Relaxed point defects in InAlAs2 (I-42d)

Each is one defect in a periodic cell, named by the atoms that it adds and removes. Nearby atoms may have rearranged, and its site needn't be the most stable one. Unless it was free, the lattice is the bulk crystal's, which may come from another functional.

One interstitial As atom (Al12As25In12, charge -4, atomic moments summing to 0.4 μB), relaxed in r2SCAN:
49
Lattice="2.9448 -8.8343 -5.8665 2.9448 8.8343 -5.8665 8.8343 -2.9448 5.8665" pbc="T T T"
As 7.302 -1.416 -7.522
As 4.489 -4.518 -7.354
As 4.397 1.296 -7.385
Al 5.822 -0.173 -6.097
Al 5.966 -5.858 -5.899
Al 5.468 5.769 -5.868
In 8.707 -2.78 -5.813
In 8.721 2.938 -5.769
In 3.416 2.807 -5.516
As 7.112 1.185 -4.613
As 4.609 -7.312 -4.427
As 4.545 -1.473 -4.433
As 10.475 -1.458 -4.38
As 7.171 -4.375 -4.336
As 13.167 -4.29 -4.223
As 5.235 4.084 -4.049
In 3.123 5.608 -3.265
In 2.917 -5.874 -2.976
In 8.657 -0.239 -3.038
Al 5.886 -8.835 -2.949
In 8.848 -5.878 -2.919
Al 5.754 -2.984 -2.885
Al 11.716 -2.915 -2.907
In 3.1 0.207 -2.947
In 8.713 5.907 -2.843
Al 11.547 2.918 -2.694
Al 6.676 2.729 -2.643
As 9.089 2.109 -2.166
As 1.578 -1.397 -1.631
As 10.289 -10.091 -1.447
As 7.32 -7.474 -1.45
As 4.267 -4.26 -1.407
As 10.294 -4.255 -1.407
As 7.253 -1.709 -1.402
As 4.658 1.735 -1.429
As 7.417 4.467 -1.064
As 11.709 2.264 -0.301
Al 8.818 -8.778 0.029
In 0.016 0.018 -0.017
In 11.739 -5.976 0.064
Al 8.811 -2.937 0.051
In 5.857 -0.018 0.118
Al 9.122 2.966 0.099
As 4.14 -1.537 1.437
As 10.172 -1.394 1.43
As 7.468 -4.367 1.529
As 7.583 1.512 1.507
As 10.012 -7.297 1.591
Al 8.87 0.027 2.977

One interstitial In atom (Al12As24In13, charge +3), relaxed in r2SCAN:
49
Lattice="2.9448 -8.8343 -5.8665 2.9448 8.8343 -5.8665 8.8343 -2.9448 5.8665" pbc="T T T"
In 5.904 -2.902 -8.755
Al 8.823 0.01 -8.794
As 4.456 1.326 -7.354
As 4.458 -4.54 -7.31
As 7.378 -1.291 -7.315
Al 5.878 -5.884 -5.852
In 2.953 -2.967 -5.861
In 8.846 -2.91 -5.884
Al 5.904 0.012 -5.887
In 2.966 -8.792 -5.827
In 3.182 2.962 -5.805
As 4.598 -7.347 -4.387
As 7.233 -4.398 -4.44
As 4.586 -1.465 -4.441
As 10.506 -1.486 -4.43
As 7.173 1.528 -4.434
As 13.147 -4.36 -4.342
As 4.629 4.497 -4.324
In 8.85 0.032 -3.173
Al 5.833 -2.998 -3.036
In 2.993 -5.877 -2.929
Al 11.788 -2.915 -2.919
Al 5.934 2.98 -2.912
In 8.711 -5.784 -2.817
In 3.089 -0.114 -2.815
As 7.367 -7.537 -1.457
As 10.351 -4.266 -1.459
As 4.447 -4.241 -1.461
As 7.324 -1.654 -1.458
As 4.42 1.685 -1.477
As 7.375 4.299 -1.451
As 10.31 -10.161 -1.432
As 1.456 -1.615 -1.433
As 10.373 1.7 -1.444
In 8.876 0.002 -0.125
Al 8.861 -8.818 -0.001
In 5.902 -5.891 -0.026
Al 8.829 -3.078 0.027
Al 2.97 -2.934 -0.009
Al 8.867 3.111 0.04
In 5.713 0.02 0.062
As 10.192 -7.384 1.469
As 7.483 -4.449 1.496
As 4.241 -1.507 1.531
As 7.524 1.527 1.533
As 10.185 -1.515 1.551
Al 8.946 -5.844 2.846
In 5.917 -2.934 2.964
Al 8.849 0.008 3.066

One interstitial In atom (Al12As24In13, charge +1), relaxed in r2SCAN:
49
Lattice="2.9448 -8.8343 -5.8665 2.9448 8.8343 -5.8665 8.8343 -2.9448 5.8665" pbc="T T T"
In 6.041 -2.735 -8.538
As 4.623 1.151 -7.498
As 4.373 -4.554 -7.288
As 7.566 -1.202 -7.172
In 3.131 2.695 -6.124
Al 5.897 -5.879 -5.877
In 8.821 2.951 -5.862
Al 5.858 5.889 -5.887
In 8.905 -2.971 -5.77
Al 5.948 -0.001 -5.798
Al 11.757 0.003 -5.844
As 4.604 -7.365 -4.43
As 7.179 -4.393 -4.394
As 13.106 -4.419 -4.403
As 4.568 -1.456 -4.397
As 7.204 1.517 -4.364
As 4.541 4.407 -4.418
As 10.483 -1.457 -4.336
Al 5.944 -8.79 -2.951
In 3.015 -5.855 -3.003
In 8.784 -5.851 -2.911
Al 11.771 -2.984 -2.944
Al 5.864 -2.93 -2.928
In 2.931 -0.01 -2.93
In 8.789 -0.021 -2.932
Al 5.841 2.95 -2.941
As 4.407 -4.259 -1.459
As 10.298 -4.254 -1.463
As 1.45 -1.629 -1.482
As 7.327 -1.622 -1.458
As 4.388 1.639 -1.487
As 10.32 1.592 -1.518
As 7.307 4.304 -1.518
As 10.243 -10.205 -1.417
As 7.367 -7.497 -1.444
Al 8.744 2.983 -0.089
In 11.75 -5.86 0.035
Al 8.802 -2.957 -0.023
In 0.018 -0.008 0.006
In 5.83 -0.001 -0.026
As 10.149 -1.509 1.441
As 10.146 -7.364 1.473
As 7.497 -4.41 1.46
As 4.231 -1.476 1.452
In 10.445 1.449 1.452
As 7.401 1.495 1.463
Al 8.824 -5.882 2.902
In 5.865 -2.936 2.894
Al 8.71 -0.063 2.981

One interstitial In atom (Al12As24In13, charge +2, atomic moments summing to 0.6 μB), relaxed in r2SCAN:
49
Lattice="2.9448 -8.8343 -5.8665 2.9448 8.8343 -5.8665 8.8343 -2.9448 5.8665" pbc="T T T"
In 6.053 -2.731 -8.532
As 4.612 1.156 -7.496
As 4.382 -4.551 -7.313
As 7.561 -1.19 -7.181
In 3.127 2.694 -6.126
Al 5.903 -5.894 -5.885
In 8.887 -2.969 -5.764
Al 5.944 0.002 -5.791
Al 11.754 0.012 -5.843
As 4.59 -7.356 -4.429
As 13.101 -4.451 -4.415
As 7.176 -4.409 -4.395
As 4.568 -1.465 -4.403
As 7.218 1.519 -4.369
As 4.514 4.414 -4.424
As 10.484 -1.458 -4.346
Al 5.948 -8.774 -2.962
In 3.009 -5.844 -2.995
In 8.802 -5.844 -2.904
Al 11.76 -2.993 -2.945
Al 5.857 -2.944 -2.929
In 2.955 -0.004 -2.928
In 8.786 -0.031 -2.928
Al 5.837 2.938 -2.945
As 7.378 -7.491 -1.453
As 10.297 -4.243 -1.452
As 1.462 -1.619 -1.491
As 7.328 -1.633 -1.467
As 4.406 1.628 -1.475
As 10.314 1.594 -1.49
As 7.286 4.322 -1.534
As 10.231 -10.226 -1.393
As 4.404 -4.261 -1.45
Al 8.711 3.002 -0.119
In 5.89 -5.877 -0.004
In 11.738 -5.854 0.03
Al 2.914 -2.932 -0.029
Al 8.793 -2.946 -0.02
In 0.035 -0.021 0.005
In 5.846 -0.025 -0.031
As 10.143 -7.363 1.475
As 7.505 -4.41 1.467
As 4.231 -1.474 1.455
As 10.146 -1.479 1.457
As 7.446 1.48 1.464
In 10.441 1.454 1.458
Al 8.836 -5.873 2.913
In 5.869 -2.937 2.885
Al 8.691 -0.09 3.017

In in place of one As atom (Al12As23In13, charge -2), loosely relaxed in r2SCAN:
48
Lattice="2.9448 -8.8343 -5.8665 2.9448 8.8343 -5.8665 8.8343 -2.9448 5.8665" pbc="T T T"
In 5.868 -2.867 -8.86
Al 8.894 -0.067 -8.716
As 4.417 -4.502 -7.416
As 7.378 -1.374 -7.28
As 4.389 1.332 -7.303
Al 5.929 -5.817 -5.984
In 2.944 -2.957 -5.858
Al 5.884 -0.005 -5.883
In 2.958 -8.785 -5.821
In 8.874 -2.949 -5.806
As 13.021 -4.41 -4.452
In 4.718 -7.352 -4.396
As 7.233 -4.402 -4.401
As 4.565 -1.461 -4.396
As 10.502 -1.448 -4.378
As 7.24 1.476 -4.442
As 4.557 4.434 -4.417
In 2.978 -5.909 -2.964
Al 5.919 2.949 -2.997
In 8.797 -5.919 -2.923
Al 5.879 -2.954 -2.936
Al 11.78 -2.955 -2.914
In 2.915 -0.011 -2.911
In 8.838 0.006 -2.937
As 10.278 -10.162 -1.497
As 10.288 -4.272 -1.465
As 1.425 -1.648 -1.485
As 7.345 -1.611 -1.47
As 10.3 1.632 -1.46
As 4.459 1.651 -1.547
As 7.356 4.264 -1.485
As 7.411 -7.554 -1.399
As 4.401 -4.223 -1.445
In 5.902 -5.877 -0.056
Al 8.904 -8.823 0.029
Al 2.929 -2.922 -0.018
Al 8.82 -2.941 -0.01
In 5.815 -0.012 0.005
In 11.756 -0.015 0.022
Al 8.786 2.925 -0.007
As 7.521 -4.427 1.445
As 7.466 1.453 1.447
As 10.154 -7.341 1.501
As 4.267 -1.535 1.495
As 10.115 -1.473 1.484
Al 8.829 -5.894 2.907
In 5.912 -2.966 2.91
Al 8.792 0.009 2.935

In in place of one As atom (Al12As23In13, charge -1, atomic moments summing to 0.5 μB), loosely relaxed in r2SCAN:
48
Lattice="2.9448 -8.8343 -5.8665 2.9448 8.8343 -5.8665 8.8343 -2.9448 5.8665" pbc="T T T"
In 5.86 -2.893 -8.862
In 5.921 2.883 -8.69
Al 8.894 -0.042 -8.618
As 4.427 -4.532 -7.397
As 7.342 -1.36 -7.284
As 4.356 1.301 -7.271
Al 6.011 -5.823 -6.012
In 2.958 -2.967 -5.86
In 14.687 -2.943 -5.858
Al 5.868 -0.009 -5.852
In 8.881 -2.933 -5.826
In 4.673 -7.339 -4.47
As 7.244 -4.388 -4.415
As 13.012 -4.428 -4.444
As 4.557 -1.474 -4.384
As 10.495 -1.449 -4.378
As 7.244 1.474 -4.445
As 4.557 4.437 -4.424
In 8.822 -5.9 -2.95
Al 5.929 2.958 -3.015
Al 5.882 -2.955 -2.941
Al 11.767 -2.966 -2.92
In 2.91 -0.009 -2.922
In 8.83 0 -2.934
As 4.487 1.636 -1.58
As 10.27 -10.157 -1.507
As 10.294 -4.285 -1.458
As 1.423 -1.648 -1.5
As 7.348 -1.624 -1.469
As 10.296 1.628 -1.473
As 7.352 4.282 -1.502
As 7.433 -7.511 -1.393
As 4.421 -4.218 -1.422
Al 8.908 -8.838 0.037
In 5.913 -5.865 -0.021
Al 2.906 -2.914 -0.022
Al 8.824 -2.949 -0.01
In 5.845 0.004 -0.015
In 11.74 0 0.028
Al 8.788 2.931 -0.029
As 7.482 1.459 1.439
As 10.207 -7.389 1.511
As 7.523 -4.416 1.465
As 10.115 -1.474 1.477
As 4.208 -1.444 1.467
Al 8.842 -5.919 2.904
In 5.878 -2.927 2.896
Al 8.802 0.006 2.93

One interstitial Al atom (Al33As64In32, charge +3), relaxed in r2SCAN:
129
Lattice="0 -11.7791 -11.733 -11.7791 0 -11.733 11.7791 0 -11.733" pbc="T T T"
Al 2.937 -11.776 -32.25
As -1.463 -10.468 -30.798
Al -5.912 -11.766 -29.295
Al 5.883 -11.774 -29.311
As 1.311 -10.298 -27.863
As -1.283 -7.418 -27.9
As -4.564 -10.287 -27.846
In 2.937 -11.778 -26.408
Al 0.003 -8.856 -26.379
Al 5.893 -8.827 -26.378
As 1.526 -7.554 -24.96
As -1.479 -10.168 -24.933
As 4.405 -10.153 -24.94
As -7.369 -10.134 -24.913
As -4.387 -7.46 -24.87
As -1.518 -4.311 -24.872
In 5.89 -11.742 -23.466
Al -2.953 -5.884 -23.529
In 0.212 -5.898 -23.459
Al -2.945 -8.953 -23.43
Al 2.979 -8.84 -23.443
Al 8.824 -8.82 -23.443
As -10.16 -10.32 -21.991
As -4.288 -10.338 -21.97
As 1.637 -10.336 -22.026
As 7.509 -10.299 -21.984
As -1.636 -7.334 -21.999
As 4.263 -7.348 -21.99
As -4.27 -4.437 -22.002
As -1.619 -1.434 -21.97
As -7.568 -7.395 -21.94
As 1.66 -4.377 -21.943
Al 2.933 -11.772 -20.491
Al 8.818 -11.755 -20.515
In -5.895 -8.85 -20.51
In 5.88 -8.826 -20.528
Al 2.969 -5.893 -20.508
Al 8.825 -5.886 -20.519
In -0.011 -2.922 -20.512
In 0.126 -8.934 -20.427
Al -2.955 -5.884 -20.413
As -7.366 -10.467 -19.052
As -10.326 -7.218 -19.062
As 7.346 -7.2 -19.058
As 4.421 -4.555 -19.063
As 1.461 -1.307 -19.051
As -1.489 -10.462 -19.043
As 4.42 -10.454 -19.05
As -4.445 -7.217 -19.038
As 1.469 -7.177 -19.037
As -7.379 -4.594 -19.036
As -1.463 -4.552 -19.039
As -4.419 -1.307 -19.041
In 8.818 -8.85 -17.639
In -8.842 -8.834 -17.605
In -2.947 -8.824 -17.572
In 2.943 -8.842 -17.581
Al -5.89 -5.886 -17.557
Al -0.019 -5.885 -17.558
Al 5.871 -5.885 -17.61
In -2.961 -2.947 -17.571
In 2.937 -2.942 -17.605
Al -0.01 0.001 -17.579
As 7.157 -4.357 -16.165
As -4.583 -10.295 -16.125
As 1.304 -10.29 -16.108
As -7.206 -7.382 -16.133
As -1.326 -7.363 -16.111
As 4.562 -7.336 -16.123
As -10.47 -4.435 -16.123
As -4.584 -4.407 -16.11
As 1.299 -4.39 -16.132
As -7.212 -1.478 -16.11
As -1.325 -1.477 -16.126
As 4.562 -1.478 -16.13
In 8.828 -5.888 -14.906
In -2.948 -11.75 -14.667
In 2.936 -11.774 -14.668
Al 5.831 -8.853 -14.7
In -8.799 -5.883 -14.682
In -2.954 -5.885 -14.654
In 2.892 -5.89 -14.681
In -2.958 -0.021 -14.667
Al -0.014 -8.825 -14.637
Al -5.896 -2.943 -14.637
Al -0.023 -2.944 -14.646
Al 5.871 -2.918 -14.644
As -1.494 -10.139 -13.184
As -4.415 -7.514 -13.189
As 1.463 -7.509 -13.183
As -7.372 -4.262 -13.184
As -1.493 -4.257 -13.188
As 4.345 -4.218 -13.226
As -10.317 -1.636 -13.181
As -4.414 -1.631 -13.185
As 1.466 -1.62 -13.207
As 7.35 -1.602 -13.2
In -0.006 -11.758 -11.747
Al 2.91 -8.84 -11.722
In -5.885 -5.887 -11.733
In -0.023 -5.884 -11.732
In 5.66 -5.873 -11.722
Al -2.953 -2.95 -11.71
Al -8.819 -2.931 -11.722
Al 2.891 -2.933 -11.709
Al 8.818 -2.818 -11.698
In -5.901 -0.013 -11.746
In -0.02 -0.029 -11.733
As -1.639 -7.348 -10.254
As -4.268 -4.425 -10.256
As 1.607 -4.423 -10.256
As -7.524 -1.453 -10.259
As -1.638 -1.471 -10.25
As 4.231 -1.433 -10.292
In -0.013 -8.834 -8.816
Al 2.901 -5.878 -8.775
In -5.892 -2.939 -8.816
In -0.011 -2.944 -8.794
Al -2.947 -0.016 -8.779
In 5.736 -2.829 -8.684
As -1.474 -4.573 -7.326
As -4.443 -1.306 -7.329
As 1.449 -1.315 -7.317
Al 0.001 -5.887 -5.878
In -2.945 -2.923 -5.905
In 2.926 -2.926 -5.848
Al 0.003 0 -5.831
As -1.343 -1.483 -4.383
Al 0.041 -2.916 -2.969

As in place of one Al atom (Al31As65In32, charge +2), relaxed in r2SCAN:
128
Lattice="0 -11.7791 -11.733 -11.7791 0 -11.733 11.7791 0 -11.733" pbc="T T T"
As -1.468 -10.426 -30.808
As -4.603 -10.289 -27.868
As 1.347 -10.299 -27.857
As -1.321 -7.349 -27.867
In -2.993 -11.709 -26.37
Al -0.068 -8.82 -26.377
As 1.491 -7.544 -24.963
As -7.379 -10.153 -24.934
As -1.487 -10.148 -24.903
As 4.41 -10.149 -24.936
As -4.411 -7.515 -24.931
As -1.474 -4.262 -24.934
In -5.9 -11.766 -23.468
Al 2.94 -8.844 -23.455
Al 8.844 -8.84 -23.458
In -0.005 -5.904 -23.488
Al -2.949 -2.958 -23.465
Al 2.941 -2.939 -23.458
In 0.001 -11.776 -23.449
Al -2.961 -8.82 -23.441
As -10.151 -10.313 -22.023
As -4.262 -10.318 -21.995
As 1.632 -10.315 -21.993
As 7.542 -10.311 -21.976
As -1.623 -7.355 -21.994
As 4.26 -7.354 -22.008
As -7.517 -7.346 -21.999
As -4.257 -4.428 -21.999
As 1.636 -4.434 -22.002
As -1.619 -1.465 -22.021
In -5.874 -8.813 -20.557
In -0.057 -2.994 -20.579
Al -2.938 -11.772 -20.519
Al -8.812 -11.711 -20.539
In 0 -8.838 -20.538
In 5.877 -8.842 -20.546
Al -2.954 -5.901 -20.528
Al 2.945 -5.901 -20.523
Al -2.958 -0.067 -20.537
As -7.327 -10.455 -19.067
As -1.458 -10.462 -19.065
As 4.423 -10.462 -19.069
As -10.313 -7.178 -19.061
As -4.424 -7.206 -19.057
As 1.468 -7.211 -19.067
As 7.35 -7.207 -19.083
As -7.352 -4.569 -19.059
As -1.463 -4.597 -19.058
As 4.437 -4.574 -19.082
As 1.478 -1.353 -19.078
As -4.446 -1.32 -19.066
In -8.79 -8.795 -17.668
In -2.984 -2.979 -17.665
Al -5.863 -11.774 -17.593
Al 0.002 -11.778 -17.589
In -2.937 -8.836 -17.614
In 2.941 -8.84 -17.607
In 8.797 -8.793 -17.551
Al -5.888 -5.887 -17.589
Al 0.009 -5.911 -17.587
Al 5.893 -5.89 -17.581
In 2.99 -2.986 -17.551
As 0.005 -0.001 -17.602
As -4.565 -10.294 -16.132
As 1.316 -10.298 -16.133
As -7.207 -7.368 -16.119
As -1.312 -7.376 -16.131
As 4.57 -7.371 -16.139
As -10.462 -4.401 -16.132
As -4.567 -4.407 -16.118
As 1.326 -4.426 -16.133
As 7.214 -4.405 -16.139
As -7.209 -1.484 -16.133
As -1.345 -1.472 -16.121
As 4.608 -1.485 -16.136
In 2.942 -11.777 -14.684
Al -5.878 -8.837 -14.659
Al 0.006 -8.837 -14.66
In -8.837 -5.874 -14.679
In -2.937 -5.903 -14.678
In 2.962 -5.9 -14.66
In 8.821 -5.876 -14.66
Al -5.897 -2.94 -14.658
Al 11.778 -2.941 -14.66
Al 5.873 -8.819 -14.645
Al 0.072 -2.953 -14.645
Al 5.91 -2.957 -14.646
In 2.994 -0.064 -14.643
As -1.48 -10.148 -13.205
As -4.404 -7.52 -13.194
As 1.479 -7.514 -13.202
As -7.369 -4.26 -13.192
As 4.414 -4.259 -13.198
As -1.485 -4.232 -13.231
As -10.292 -1.631 -13.206
As -4.407 -1.628 -13.202
As 1.49 -1.623 -13.172
As 7.384 -1.624 -13.202
In 0.01 -5.872 -11.758
Al 2.954 -8.817 -11.733
In -5.887 -5.89 -11.745
In 5.892 -5.886 -11.742
Al 2.964 -2.952 -11.71
Al -2.935 -2.934 -11.723
In 5.905 -0.01 -11.737
As -1.63 -7.344 -10.27
As -4.253 -4.425 -10.278
As 1.627 -4.419 -10.265
As -1.63 -1.46 -10.261
As 4.267 -1.455 -10.262
As -7.533 -1.469 -10.243
In 0.064 -8.784 -8.85
Al -2.939 -5.878 -8.791
Al 2.957 -5.872 -8.799
In 5.879 -2.961 -8.823
In -5.869 -2.939 -8.813
In 0.004 -2.937 -8.807
Al 2.942 -0.003 -8.786
As -1.464 -4.565 -7.337
As -4.417 -1.315 -7.336
As 1.461 -1.314 -7.332
Al -0.005 -5.864 -5.856
In -2.936 -2.938 -5.875
In 2.941 -2.94 -5.882
Al 5.867 -0.003 -5.859
As -1.311 -1.479 -4.401
In -2.937 0 -2.951
In 0.004 0 -0.042

As in place of one In atom (Al32As65In31, charge +2), relaxed in r2SCAN:
128
Lattice="0 -11.7791 -11.733 -11.7791 0 -11.733 11.7791 0 -11.733" pbc="T T T"
As -1.464 -10.457 -30.767
Al -5.872 -11.772 -29.332
Al 0.001 -11.777 -29.296
In 2.943 -8.837 -29.329
As -4.568 -10.298 -27.86
As 1.32 -10.295 -27.856
As -1.307 -7.368 -27.856
In -2.938 -11.773 -26.404
Al -5.875 -8.822 -26.393
Al 0 -8.838 -26.382
Al 5.891 -8.844 -26.384
As -7.344 -10.155 -24.93
As -1.479 -10.15 -24.927
As 4.404 -10.149 -24.933
As -4.401 -7.517 -24.921
As 1.49 -7.523 -24.934
As -1.47 -4.285 -24.936
Al -2.935 -8.835 -23.453
Al 2.944 -8.84 -23.453
In 0.004 -5.917 -23.475
In 5.89 -5.888 -23.461
Al 8.827 -8.832 -23.385
Al 2.954 -2.943 -23.383
As -10.24 -10.366 -22.056
As -1.537 -1.407 -22.052
As -4.251 -10.312 -21.994
As 1.631 -10.318 -22
As 7.492 -10.316 -21.992
As -7.545 -7.389 -21.997
As -1.627 -7.352 -21.993
As 4.261 -7.355 -22.001
As 1.634 -4.453 -21.996
As -4.229 -4.39 -21.998
Al 2.941 -11.777 -20.525
Al 8.841 -11.714 -20.518
In -5.88 -8.835 -20.547
In 0.007 -8.837 -20.549
In 5.878 -8.82 -20.522
In 11.713 -8.81 -20.514
Al -8.841 -5.898 -20.529
Al -2.934 -5.881 -20.527
Al 2.96 -5.9 -20.508
Al 8.823 -5.876 -20.509
In 0.07 -2.966 -20.513
In 5.905 -2.955 -20.522
Al 2.94 -0.062 -20.517
As -7.38 -10.452 -19.091
As -1.46 -10.459 -19.072
As 4.429 -10.469 -19.068
As -10.316 -7.216 -19.064
As -4.424 -7.197 -19.073
As 1.462 -7.209 -19.067
As 7.352 -7.202 -19.058
As -7.351 -4.583 -19.074
As -1.46 -4.561 -19.064
As 4.431 -4.574 -19.058
As -4.396 -1.327 -19.092
As 1.467 -1.319 -19.032
In -2.941 -8.835 -17.625
In 2.963 -8.821 -17.625
In 8.825 -8.815 -17.588
Al -5.889 -5.891 -17.591
Al 0.01 -5.901 -17.579
Al 5.892 -5.888 -17.582
Al 11.772 -5.877 -17.579
In 2.959 -2.961 -17.587
In -2.941 -2.943 -17.597
Al 5.877 -0.004 -17.596
As 1.321 -10.296 -16.159
As -4.564 -10.292 -16.133
As -7.196 -7.374 -16.129
As -1.325 -7.395 -16.109
As 4.577 -7.371 -16.13
As -10.45 -4.382 -16.109
As -4.581 -4.405 -16.13
As 1.31 -4.408 -16.124
As 7.208 -4.405 -16.128
As -7.209 -1.486 -16.137
As -1.317 -1.483 -16.125
As 4.574 -1.48 -16.125
In 2.97 -11.718 -14.703
Al 0.061 -8.84 -14.662
In -8.835 -5.9 -14.676
In -2.941 -5.878 -14.677
In 2.96 -5.876 -14.688
In 8.825 -5.9 -14.686
Al 5.881 -2.956 -14.658
Al -5.888 -2.935 -14.652
Al 11.723 -2.937 -14.661
In 8.816 -0.058 -14.698
In 2.941 -0.006 -14.67
Al 0.003 -2.939 -14.649
As -4.376 -7.542 -13.206
As 1.476 -7.493 -13.206
As -1.487 -4.254 -13.202
As 4.406 -4.262 -13.187
As -7.402 -4.234 -13.205
As -4.401 -1.63 -13.203
As 1.482 -1.628 -13.195
As 7.349 -1.622 -13.195
As -1.426 -10.233 -13.132
As -10.347 -1.544 -13.137
Al 2.94 -8.833 -11.792
Al 8.845 -2.944 -11.789
In -0.001 -5.862 -11.746
In 5.892 -5.89 -11.742
Al -2.941 -2.938 -11.721
Al 2.938 -2.944 -11.721
In -5.856 -0.001 -11.741
In 0.002 0.001 -11.742
In 5.86 0 -11.74
As -1.629 -7.323 -10.264
As -4.258 -4.421 -10.269
As 1.631 -4.427 -10.262
As -7.489 -1.459 -10.257
As -1.628 -1.46 -10.267
As 4.254 -1.467 -10.26
In -0.003 -2.941 -8.818
In 5.883 -2.945 -8.815
Al -2.937 -0.002 -8.792
As -1.458 -4.568 -7.335
As -4.425 -1.307 -7.332
As 1.464 -1.32 -7.339
In -2.958 -2.955 -5.891
In 2.946 -2.945 -5.894
Al 0.003 0.001 -5.88
As -1.317 -1.48 -4.424
As 0.005 0 -0.006
